Relaxed crystal structures

NbBr4 (C2/m), relaxed in r2SCAN+D4:
{"group": "C2/m", "cell": {"a": 13.149, "b": 7.18, "c": 8.739, "beta": 134.18}, "sites": [["Nb", "4g", 0, 0.2161, 0], ["Br", "4i", 0.2156, 0, 0.2535], ["Br", "4i", 0.1872, 0.5, 0.2194], ["Br", "8j", 0.9693, 0.2448, 0.2474]]}

NbBr4 (C2/m), relaxed in optB86b-vdW:
{"group": "C2/m", "cell": {"a": 12.999, "b": 7.156, "c": 8.697, "beta": 134.86}, "sites": [["Nb", "4g", 0, 0.2165, 0], ["Br", "4i", 0.221, 0, 0.2638], ["Br", "4i", 0.1921, 0.5, 0.2281], ["Br", "8j", 0.965, 0.2448, 0.2443]]}

NbBr5 (P-1), relaxed in r2SCAN+D4:
{"group": "P-1", "cell": {"a": 7.28, "b": 9.714, "c": 6.576, "alpha": 89.07, "beta": 118.07, "gamma": 109.54}, "sites": [["Nb", "2i", 0.221, 0.2226, 0.1149], ["Br", "2i", 0.8153, 0.0445, 0.0591], ["Br", "2i", 0.1843, 0.4342, 0.2604], ["Br", "2i", 0.5805, 0.3322, 0.1305], ["Br", "2i", 0.0069, 0.2479, 0.7], ["Br", "2i", 0.3809, 0.1481, 0.5029]]}

LiNbBr6 (R-3), relaxed in r2SCAN+D4:
{"group": "R-3", "cell": {"a": 6.564, "c": 17.935}, "sites": [["Nb", "3a", 0, 0, 0], ["Li", "3b", 0, 0, 0.5], ["Br", "18f", 0.3167, 0.3144, 0.0808]]}

CuNbBr6 (R-3), relaxed in r2SCAN+D4:
{"group": "R-3", "cell": {"a": 6.434, "c": 17.617}, "sites": [["Nb", "3a", 0, 0, 0], ["Cu", "3b", 0, 0, 0.5], ["Br", "18f", 0.3205, 0.3246, 0.0827]]}

CuNbBr6 (P1), relaxed in r2SCAN+D4:
{"group": "P1", "cell": {"a": 6.571, "b": 6.716, "c": 7.101, "alpha": 91.1, "beta": 62.14, "gamma": 118.99}, "sites": [["Nb", "1a", 0, 0, 0], ["Cu", "1a", -0.0323, 0.8749, 0.3964], ["Br", "1a", 0.1512, 0.2608, 0.2353], ["Br", "1a", 0.5183, 0.8982, 0.2535], ["Br", "1a", 0.826, 0.5854, 0.2268], ["Br", "1a", 0.8284, 0.7289, 0.7592], ["Br", "1a", 0.4497, 0.049, 0.7781], ["Br", "1a", 0.1217, 0.3418, 0.7539]]}

CuNbBr4Cl2 (P1), relaxed in r2SCAN+D4:
{"group": "P1", "cell": {"a": 6.092, "b": 6.865, "c": 6.988, "alpha": 88.55, "beta": 61.84, "gamma": 116.22}, "sites": [["Nb", "1a", 0, 0, 0], ["Cu", "1a", 0.0715, 0.8856, 0.3672], ["Br", "1a", 0.1736, 0.2457, 0.2263], ["Cl", "1a", 0.5061, 0.8861, 0.2856], ["Br", "1a", 0.8636, 0.6067, 0.224], ["Br", "1a", 0.7986, 0.7537, 0.7762], ["Cl", "1a", 0.4539, 0.0627, 0.753], ["Br", "1a", 0.0747, 0.3313, 0.7777]]}

NbBr2Cl2 (Cm), relaxed in r2SCAN+D4:
{"group": "Cm", "cell": {"a": 12.889, "b": 6.978, "c": 8.512, "beta": 133.74}, "sites": [["Nb", "4b", 0, 0.2217, 0], ["Br", "2a", 0.2179, 0, 0.2598], ["Br", "2a", 0.7817, 0, 0.7426], ["Cl", "2a", 0.1757, 0.5, 0.2059], ["Cl", "2a", 0.8245, 0.5, 0.7918], ["Br", "4b", 0.9669, 0.2473, 0.2519], ["Cl", "4b", 0.0309, 0.2426, 0.7632]]}

CuNbBr5Cl (P1), relaxed in r2SCAN+D4:
{"group": "P1", "cell": {"a": 6.551, "b": 6.579, "c": 7.059, "alpha": 91.86, "beta": 61.85, "gamma": 118.78}, "sites": [["Nb", "1a", 0, 0, 0], ["Cu", "1a", -0.0369, 0.8708, 0.3957], ["Br", "1a", 0.1495, 0.2652, 0.2393], ["Br", "1a", 0.5208, 0.9066, 0.2501], ["Cl", "1a", 0.8325, 0.6066, 0.2181], ["Br", "1a", 0.8283, 0.7209, 0.757], ["Br", "1a", 0.4467, 0.0391, 0.7814], ["Br", "1a", 0.1308, 0.3473, 0.7502]]}

NbBr2Cl2 (Immm), relaxed in r2SCAN+D4:
{"group": "Immm", "cell": {"a": 9.458, "b": 7.095, "c": 8.168}, "sites": [["Nb", "4g", 0, 0.2157, 0], ["Br", "4e", 0.218, 0, 0], ["Br", "4f", 0.1892, 0.5, 0], ["Cl", "8l", 0, 0.2406, 0.2822]]}

NbBr2Cl2 (P-1), relaxed in r2SCAN+D4:
{"group": "P-1", "cell": {"a": 6.834, "b": 7.122, "c": 6.286, "alpha": 85.62, "beta": 112.43, "gamma": 87.9}, "sites": [["Nb", "2i", -0.0245, 0.1284, 0.7759], ["Br", "2i", 0.2731, 0.8601, 0.0157], ["Br", "2i", 0.1935, 0.1444, 0.481], ["Cl", "2i", 0.726, 0.3435, 0.4938], ["Cl", "2i", 0.2021, 0.3438, 0.9605]]}
